Relaxed surfaces of UAl3 (Pm-3m)

Miller indices refer to the conventional cell with roughly a = 4.3 Å. A slab's termination, or an adsorbate's site, needn't be the most stable one. Unless it was free, the lattice is the bulk crystal's, which may come from another functional.

A (111) slab (12 Al and 4 U atoms), relaxed in RPBE:
16
Lattice="6.0861 0 0 -3.0431 5.2707 0 0 0 22.8739" pbc="T T F"
U 3.043 1.757 7.779
Al 0 1.885 7.787
Al -1.411 4.328 7.787
Al 1.411 4.328 7.787
U 0 0 10.134
Al -1.505 2.645 10.233
Al 1.505 2.645 10.233
Al 0 5.252 10.233
Al 1.505 0.869 12.641
Al 4.581 0.869 12.641
Al 3.043 3.532 12.641
U 0 3.514 12.74
Al 0 1.629 15.087
U 3.043 1.757 15.095
Al -1.632 4.456 15.087
Al 1.632 4.456 15.087

A (111) slab with Cl added as an adsorbate (12 Al, 1 Cl and 4 U atoms, net moment 0.4 μB), relaxed in RPBE with the first 8 atoms held:
17
Lattice="6.0861 0 0 -3.0431 5.2707 0 0 0 22.8739" pbc="T T F"
U 3.043 1.757 6.529
Al 0 1.885 6.537
Al -1.411 4.328 6.537
Al 1.411 4.328 6.537
U 0 0 8.884
Al -1.505 2.645 8.983
Al 1.505 2.645 8.983
Al 0 5.252 8.983
Al 1.519 0.876 11.407
Al 4.565 0.878 11.406
Al 3.043 3.517 11.407
U 0.001 3.513 11.484
Al -0.008 1.616 13.787
Al -1.645 4.462 13.782
Al 1.64 4.469 13.787
U 3.035 1.76 14.006
Cl 2.979 1.783 16.531

A (111) slab with OH added as an adsorbate (12 Al, 1 H, 1 O and 4 U atoms, net moment 0.5 μB), relaxed in RPBE with the first 8 atoms held:
18
Lattice="6.0861 0 0 -3.0431 5.2707 0 0 0 22.8739" pbc="T T F"
U 3.043 1.757 6.529
Al 0 1.885 6.537
Al -1.411 4.328 6.537
Al 1.411 4.328 6.537
U 0 0 8.884
Al -1.505 2.645 8.983
Al 1.505 2.645 8.983
Al 0 5.252 8.983
Al 1.52 0.878 11.413
Al 4.566 0.878 11.412
Al 3.043 3.515 11.412
U 0 3.514 11.475
Al -0.001 1.615 13.777
Al -1.646 4.46 13.778
Al 1.645 4.461 13.779
U 3.042 1.752 14.049
O 3.029 1.734 16.121
H 3.003 1.692 17.086
